Relaxed structures: Fm-3m ThO2(110) on P63/mmc WS2(0001)

4 cells of ThO2(110) on 10 of WS2(0001), with [001] along [1-100]; the film is strained by +0.2% and −1.8% in the plane and +0.8% along its normal. The learned potential PET-MAD placed the film on the substrate, for up to three pairs of terminations. DFT then relaxed up to 6 Å on each side of the interface, with the rest of the substrate held and the rest of the film rigid, and the same atoms of each slab alone.

The interface (80 O, 80 S, 40 Th and 40 W atoms), relaxed in r2SCAN+rVV10:
240
Lattice="0 5.4861 0 -15.837 0 0 0 0 56" pbc="T T F"
S -14.252 0.913 6.762
S -11.085 0.913 6.762
S -7.917 0.913 6.762
S -4.75 0.913 6.762
S -1.582 0.913 6.762
S -12.668 3.656 6.762
S -9.501 3.656 6.762
S -6.334 3.656 6.762
S -3.166 3.656 6.762
S 0.001 3.656 6.762
W -12.67 1.827 8.323
W -9.503 1.827 8.323
W -6.335 1.827 8.323
W -3.168 1.827 8.323
W -0.001 1.827 8.323
W -14.254 4.57 8.323
W -11.086 4.57 8.323
W -7.919 4.57 8.323
W -4.752 4.57 8.323
W -1.584 4.57 8.323
S -14.253 0.914 9.886
S -11.086 0.914 9.886
S -7.918 0.914 9.886
S -4.751 0.914 9.886
S -1.584 0.914 9.886
S -12.669 3.657 9.886
S -9.502 3.657 9.886
S -6.335 3.657 9.886
S -3.167 3.657 9.886
S 0 3.657 9.886
S -12.67 1.829 12.938
S -9.502 1.829 12.938
S -6.335 1.829 12.938
S -3.167 1.829 12.938
S 0 1.829 12.938
S -14.253 4.572 12.938
S -11.086 4.572 12.938
S -7.918 4.572 12.938
S -4.751 4.572 12.938
S -1.584 4.572 12.938
W -14.253 0.914 14.5
W -11.086 0.914 14.5
W -7.918 0.914 14.5
W -4.751 0.914 14.5
W -1.584 0.914 14.5
W -12.67 3.657 14.5
W -9.502 3.657 14.5
W -6.335 3.657 14.5
W -3.167 3.657 14.5
W 0 3.657 14.5
S -12.67 1.829 16.062
S -9.502 1.829 16.062
S -6.335 1.829 16.062
S -3.167 1.829 16.062
S 0 1.829 16.062
S -14.253 4.572 16.062
S -11.086 4.572 16.062
S -7.918 4.572 16.062
S -4.751 4.572 16.062
S -1.584 4.572 16.062
S -14.253 0.914 19.148
S -11.086 0.914 19.148
S -7.918 0.914 19.148
S -4.751 0.914 19.148
S -1.584 0.914 19.148
S -12.67 3.657 19.148
S -9.502 3.657 19.148
S -6.335 3.657 19.148
S -3.167 3.657 19.148
S 0 3.657 19.148
W -12.67 1.829 20.71
W -9.502 1.829 20.71
W -6.335 1.829 20.71
W -3.167 1.829 20.71
W 0 1.829 20.71
W -14.253 4.572 20.71
W -11.086 4.572 20.71
W -7.918 4.572 20.71
W -4.751 4.572 20.71
W -1.584 4.572 20.71
S -14.253 0.914 22.271
S -11.086 0.914 22.271
S -7.918 0.914 22.271
S -4.751 0.914 22.271
S -1.584 0.914 22.271
S -12.67 3.657 22.271
S -9.502 3.657 22.271
S -6.335 3.657 22.271
S -3.167 3.657 22.271
S 0 3.657 22.271
S -12.677 1.661 25.383
S -9.502 1.661 25.365
S -6.326 1.662 25.379
S -3.163 1.659 25.398
S -0.002 1.658 25.4
S -14.259 4.41 25.393
S -11.091 4.404 25.383
S -7.913 4.404 25.381
S -4.743 4.409 25.392
S -1.582 4.412 25.395
W -11.083 0.757 26.94
W -7.92 0.758 26.936
W -12.675 3.482 26.948
W -9.502 3.477 26.936
W -6.329 3.48 26.945
W -14.25 0.753 26.964
W -4.753 0.753 26.961
W -1.583 0.751 26.973
W -3.162 3.486 26.953
W -0.003 3.486 26.952
S -15.831 1.662 28.54
S -12.656 1.658 28.526
S -9.5 1.657 28.511
S -6.347 1.658 28.522
S -3.174 1.661 28.539
S -14.254 4.401 28.512
S -11.081 4.407 28.489
S -7.922 4.408 28.485
S -4.75 4.402 28.509
S -1.582 4.401 28.519
O -13.55 2.463 31.534
O -9.574 2.464 31.549
O -5.594 2.464 31.538
O -1.651 2.462 31.521
O -13.508 5.075 31.54
O -9.569 5.074 31.527
O -5.635 5.075 31.535
Th -15.511 3.755 31.615
Th -11.552 3.762 31.634
Th -7.592 3.763 31.636
Th -3.632 3.756 31.618
O -1.657 5.074 31.554
Th -13.533 1.012 33.386
Th -9.572 1.012 33.39
Th -5.61 1.012 33.387
Th -1.653 1.012 33.383
O -15.516 2.397 33.452
O -11.558 2.391 33.462
O -7.587 2.39 33.464
O -3.626 2.396 33.454
O -15.506 5.109 33.452
O -11.546 5.112 33.467
O -7.596 5.112 33.469
O -3.64 5.109 33.454
O -13.535 2.379 35.449
O -9.572 2.378 35.448
O -5.609 2.379 35.448
O -13.532 5.122 35.447
O -5.612 5.121 35.448
O -1.653 5.123 35.443
O -1.653 2.38 35.45
Th -15.511 3.751 35.475
Th -11.552 3.75 35.48
Th -7.591 3.75 35.48
Th -3.632 3.75 35.476
O -9.572 5.12 35.452
Th -13.531 1.006 37.434
Th -9.572 1.006 37.434
Th -5.613 1.006 37.434
Th -1.653 1.006 37.434
O -15.511 2.38 37.434
O -11.551 2.38 37.434
O -7.592 2.38 37.434
O -3.633 2.38 37.434
O -15.511 5.118 37.434
O -11.551 5.118 37.434
O -7.592 5.118 37.434
O -3.633 5.118 37.434
O -13.531 2.375 39.425
O -9.572 2.375 39.425
O -5.612 2.375 39.425
O -1.653 2.375 39.425
Th -15.511 3.749 39.425
Th -11.551 3.749 39.425
Th -7.592 3.749 39.425
Th -3.633 3.749 39.425
O -13.531 5.123 39.425
O -9.572 5.123 39.425
O -5.612 5.123 39.425
O -1.653 5.123 39.425
Th -13.531 1.006 41.416
Th -9.572 1.006 41.416
Th -5.613 1.006 41.416
Th -1.653 1.006 41.416
O -15.511 2.38 41.416
O -11.551 2.38 41.416
O -7.592 2.38 41.416
O -3.633 2.38 41.416
O -15.511 5.118 41.416
O -11.551 5.118 41.416
O -7.592 5.118 41.416
O -3.633 5.118 41.416
O -13.531 2.375 43.408
O -9.572 2.375 43.408
O -5.612 2.375 43.408
O -1.653 2.375 43.408
Th -15.511 3.749 43.407
Th -11.551 3.749 43.407
Th -7.592 3.749 43.407
Th -3.633 3.749 43.407
O -13.531 5.123 43.408
O -9.572 5.123 43.408
O -5.612 5.123 43.408
O -1.653 5.123 43.408
Th -13.53 1.004 45.373
Th -9.57 1.004 45.373
Th -5.611 1.004 45.373
Th -1.652 1.004 45.373
O -15.512 2.374 45.39
O -11.552 2.374 45.39
O -7.593 2.374 45.39
O -3.634 2.374 45.39
O -15.512 5.116 45.389
O -11.553 5.116 45.389
O -7.593 5.116 45.389
O -3.634 5.116 45.389
O -13.531 2.351 47.379
O -9.571 2.351 47.379
O -5.612 2.351 47.379
O -1.653 2.351 47.379
O -13.529 5.137 47.38
O -9.569 5.137 47.38
O -5.61 5.137 47.38
O -1.651 5.137 47.38
Th -15.509 3.744 47.492
Th -11.55 3.744 47.492
Th -7.591 3.744 47.492
Th -3.631 3.744 47.492
Th -13.525 0.999 49.192
Th -9.566 0.999 49.192
Th -5.607 0.999 49.192
Th -1.648 0.999 49.192
O -15.51 2.298 49.285
O -11.55 2.298 49.285
O -7.591 2.298 49.285
O -3.632 2.298 49.285
O -15.509 5.184 49.288
O -11.55 5.184 49.288
O -7.591 5.184 49.288
O -3.632 5.184 49.288

The strained slab of Fm-3m ThO2(110) alone (80 O and 40 Th atoms), relaxed in r2SCAN+rVV10:
120
Lattice="0 5.4861 0 -15.837 0 0 0 0 32" pbc="T T F"
O -13.534 2.276 7.118
O -9.575 2.276 7.118
O -5.615 2.276 7.118
O -1.656 2.276 7.118
O -13.534 4.88 7.118
O -9.575 4.88 7.118
O -5.615 4.88 7.118
O -1.656 4.88 7.118
Th -15.513 3.578 7.21
Th -11.554 3.578 7.21
Th -7.594 3.578 7.21
Th -3.635 3.578 7.21
Th -13.534 0.835 8.958
Th -9.575 0.835 8.958
Th -5.615 0.835 8.958
Th -1.656 0.835 8.958
O -15.513 2.222 9.037
O -11.554 2.222 9.037
O -7.595 2.222 9.037
O -3.636 2.222 9.037
O -15.513 4.934 9.037
O -11.554 4.934 9.037
O -7.595 4.934 9.037
O -3.636 4.934 9.037
O -13.534 2.206 11.029
O -9.574 2.206 11.029
O -5.615 2.206 11.029
O -1.656 2.206 11.029
O -13.534 4.95 11.029
O -9.574 4.95 11.029
O -5.615 4.95 11.029
O -1.656 4.95 11.029
Th -15.513 3.578 11.056
Th -11.554 3.578 11.056
Th -7.595 3.578 11.056
Th -3.635 3.578 11.056
Th -13.534 0.835 13.014
Th -9.575 0.835 13.014
Th -5.615 0.835 13.014
Th -1.656 0.835 13.014
O -15.513 2.21 13.014
O -11.554 2.21 13.014
O -7.595 2.21 13.014
O -3.636 2.21 13.014
O -15.513 4.948 13.014
O -11.554 4.948 13.014
O -7.595 4.948 13.014
O -3.636 4.948 13.014
O -13.534 2.205 15.005
O -9.575 2.205 15.005
O -5.615 2.205 15.005
O -1.656 2.205 15.005
Th -15.513 3.579 15.005
Th -11.554 3.579 15.005
Th -7.595 3.579 15.005
Th -3.636 3.579 15.005
O -13.534 4.953 15.005
O -9.575 4.953 15.005
O -5.615 4.953 15.005
O -1.656 4.953 15.005
Th -13.534 0.835 16.996
Th -9.575 0.835 16.996
Th -5.615 0.835 16.996
Th -1.656 0.835 16.996
O -15.513 2.21 16.996
O -11.554 2.21 16.996
O -7.595 2.21 16.996
O -3.636 2.21 16.996
O -15.513 4.948 16.996
O -11.554 4.948 16.996
O -7.595 4.948 16.996
O -3.636 4.948 16.996
O -13.534 2.205 18.988
O -9.575 2.205 18.988
O -5.615 2.205 18.988
O -1.656 2.205 18.988
Th -15.513 3.579 18.988
Th -11.554 3.579 18.988
Th -7.595 3.579 18.988
Th -3.636 3.579 18.988
O -13.534 4.953 18.988
O -9.575 4.953 18.988
O -5.615 4.953 18.988
O -1.656 4.953 18.988
Th -13.532 0.834 20.953
Th -9.573 0.834 20.953
Th -5.614 0.834 20.953
Th -1.655 0.834 20.953
O -15.514 2.204 20.97
O -11.555 2.204 20.97
O -7.596 2.204 20.97
O -3.637 2.204 20.97
O -15.515 4.946 20.969
O -11.555 4.946 20.969
O -7.596 4.946 20.969
O -3.637 4.946 20.969
O -13.533 2.18 22.959
O -9.574 2.18 22.959
O -5.615 2.18 22.959
O -1.655 2.18 22.959
O -13.531 4.967 22.96
O -9.572 4.967 22.96
O -5.613 4.967 22.96
O -1.654 4.967 22.96
Th -15.512 3.574 23.072
Th -11.553 3.574 23.072
Th -7.593 3.574 23.072
Th -3.634 3.574 23.072
Th -13.528 0.829 24.773
Th -9.569 0.829 24.773
Th -5.609 0.829 24.773
Th -1.65 0.829 24.773
O -15.512 2.127 24.865
O -11.553 2.127 24.865
O -7.594 2.127 24.865
O -3.635 2.127 24.865
O -15.512 5.014 24.868
O -11.553 5.014 24.868
O -7.594 5.014 24.868
O -3.634 5.014 24.868
